Relaxed structures: P63/mmc Ho(0001) on P63mc GaN(0001)A

3 cells of Ho(0001) on 4 of GaN(0001)A, with [01-10] along [11-20]; the film is strained by +2.2% and +2.2% in the plane and −1.5% along its normal. The learned potential PET-MAD placed the film on the substrate, for up to three pairs of terminations. DFT then relaxed up to 6 Å on each side of the interface, with the rest of the substrate held and the rest of the film rigid, and the same atoms of each slab alone.

The interface (Ga36Ho15N36), relaxed in r2SCAN+rVV10:
87
Lattice="6.3647 0 0 -3.1824 5.512 0 0 0 50.4" pbc="T T F"
N 1.593 0.886 7.519
N -0.026 3.689 7.521
N 3.21 3.69 7.519
Ga 0.217 1.96 8.126
Ga 2.969 1.961 8.125
Ga 1.592 4.343 8.126
Ga -1.589 4.594 8.064
N -0.011 1.831 10.059
N 3.195 1.831 10.059
N -1.59 4.594 10.083
N 1.592 4.606 10.058
Ga 1.593 0.893 10.694
Ga 4.774 0.918 10.692
Ga -0.022 3.688 10.693
Ga 3.207 3.688 10.693
N 1.591 0.919 12.642
N 4.774 0.919 12.642
N 0 3.675 12.642
N 3.182 3.675 12.642
Ga 0 1.837 13.281
Ga 3.182 1.837 13.281
Ga -1.591 4.593 13.281
Ga 1.591 4.593 13.281
N 0 1.837 15.233
N 3.182 1.837 15.233
N -1.591 4.593 15.233
N 1.591 4.593 15.233
Ga 1.591 0.919 15.872
Ga 4.774 0.919 15.872
Ga 0 3.675 15.872
Ga 3.182 3.675 15.872
N 1.591 0.919 17.825
N 4.774 0.919 17.825
N 0 3.675 17.825
N 3.182 3.675 17.825
Ga 0 1.837 18.464
Ga 3.182 1.837 18.464
Ga -1.591 4.593 18.464
Ga 1.591 4.593 18.464
N 0 1.837 20.416
N 3.182 1.837 20.416
N -1.591 4.593 20.416
N 1.591 4.593 20.416
Ga 1.591 0.919 21.055
Ga 4.774 0.919 21.055
Ga 0 3.675 21.055
Ga 3.182 3.675 21.055
N 1.591 0.919 23.008
N 4.774 0.919 23.008
N 0 3.675 23.008
N 3.182 3.675 23.008
Ga 0 1.837 23.647
Ga 3.182 1.837 23.647
Ga -1.591 4.593 23.647
Ga 1.591 4.593 23.647
N -0.027 1.834 25.606
N 3.191 1.83 25.599
N -1.571 4.625 25.596
N 1.614 4.574 25.603
Ga 1.582 0.956 26.238
Ga 0.005 3.678 26.218
Ga 3.229 3.667 26.223
Ga 4.756 0.888 26.257
N 4.733 0.827 28.233
N 1.553 1.036 28.199
N 0.011 3.679 28.163
N 3.322 3.655 28.163
Ga -0.116 1.861 28.816
Ga 1.688 4.428 28.841
Ga -1.508 4.735 28.836
Ga 3.2 1.852 28.972
N -0.509 1.938 30.826
Ho 4.532 0.255 31.343
Ho 1.493 1.862 31.502
Ho -1.862 3.556 31.451
Ho -0.697 1.88 34.347
Ho 2.511 0.025 34.372
Ho 2.508 3.745 34.383
Ho 4.625 0.045 37.108
Ho 1.443 1.882 37.108
Ho -1.739 3.72 37.108
Ho 2.501 0.038 39.937
Ho -0.681 1.876 39.937
Ho 2.501 3.713 39.937
Ho 4.625 0.032 42.648
Ho 1.442 1.869 42.648
Ho -1.74 3.707 42.648

The strained slab of P63/mmc Ho(0001) alone (Ho15), relaxed in r2SCAN+rVV10:
15
Lattice="6.3647 0 0 -3.1824 5.512 0 0 0 25.6" pbc="T T F"
Ho 4.673 0.03 7.392
Ho 1.489 1.867 7.386
Ho -1.692 3.703 7.388
Ho 2.563 0.05 10.058
Ho -0.62 1.887 10.059
Ho 2.562 3.725 10.058
Ho 4.683 0.047 12.814
Ho 1.5 1.885 12.814
Ho -1.682 3.722 12.814
Ho 2.559 0.041 15.643
Ho -0.624 1.878 15.643
Ho 2.559 3.715 15.643
Ho 4.682 0.034 18.354
Ho 1.5 1.871 18.354
Ho -1.683 3.709 18.354

The interface (Ga36Ho15N36), relaxed in r2SCAN+rVV10:
87
Lattice="6.3647 0 0 -3.1824 5.512 0 0 0 50.4" pbc="T T F"
Ga 3.207 3.675 6.842
N 3.183 3.672 8.774
N 1.587 0.918 8.921
N 4.774 0.918 8.92
N -0.002 3.671 8.922
Ga -0.001 1.836 9.315
Ga 3.182 1.805 9.366
Ga -1.565 4.608 9.367
Ga 1.565 4.607 9.364
N 0.001 1.837 11.379
N 3.183 1.847 11.375
N -1.599 4.588 11.375
N 1.6 4.588 11.374
Ga 1.589 0.92 11.947
Ga 4.778 0.92 11.947
Ga 0.001 3.671 11.947
Ga 3.183 3.675 11.971
N 1.591 0.919 13.93
N 4.774 0.919 13.93
N 0 3.675 13.93
N 3.182 3.675 13.93
Ga 0 1.837 14.57
Ga 3.182 1.837 14.57
Ga -1.591 4.593 14.57
Ga 1.591 4.593 14.57
N 0 1.837 16.522
N 3.182 1.837 16.522
N -1.591 4.593 16.522
N 1.591 4.593 16.522
Ga 1.591 0.919 17.161
Ga 4.774 0.919 17.161
Ga 0 3.675 17.161
Ga 3.182 3.675 17.161
N 1.591 0.919 19.113
N 4.774 0.919 19.113
N 0 3.675 19.113
N 3.182 3.675 19.113
Ga 0 1.837 19.752
Ga 3.182 1.837 19.752
Ga -1.591 4.593 19.752
Ga 1.591 4.593 19.752
N 0 1.837 21.705
N 3.182 1.837 21.705
N -1.591 4.593 21.705
N 1.591 4.593 21.705
Ga 1.591 0.919 22.344
Ga 4.774 0.919 22.344
Ga 0 3.675 22.344
Ga 3.182 3.675 22.344
N 1.591 0.919 24.296
N 4.774 0.919 24.296
N 0 3.675 24.296
N 3.182 3.675 24.296
Ga 0 1.837 24.935
Ga 3.182 1.837 24.935
Ga -1.591 4.593 24.935
Ga 1.591 4.593 24.935
N 0.002 1.836 26.892
N 3.18 1.836 26.891
N -1.591 4.596 26.891
N 1.591 4.594 26.887
Ga 1.591 0.919 27.513
Ga 4.773 0.916 27.522
Ga 0.002 3.676 27.522
Ga 3.18 3.677 27.522
N 1.591 0.919 29.497
N 4.772 0.935 29.455
N -0.014 3.666 29.455
N 3.196 3.668 29.455
Ga -0.018 1.846 30.132
Ga 3.198 1.85 30.134
Ga -1.59 4.575 30.133
Ho 1.59 4.594 30.663
Ho 1.59 0.922 32.431
Ho -1.587 2.757 32.513
Ho 5.787 0.855 35.109
Ho 2.618 2.829 35.109
Ho -0.453 4.588 35.11
Ho 1.589 0.917 37.816
Ho 4.771 2.754 37.816
Ho 1.589 4.591 37.816
Ho 5.829 0.91 40.645
Ho 2.647 2.748 40.645
Ho -0.535 4.585 40.645
Ho 1.588 0.903 43.356
Ho 4.77 2.741 43.356
Ho 1.588 4.578 43.356
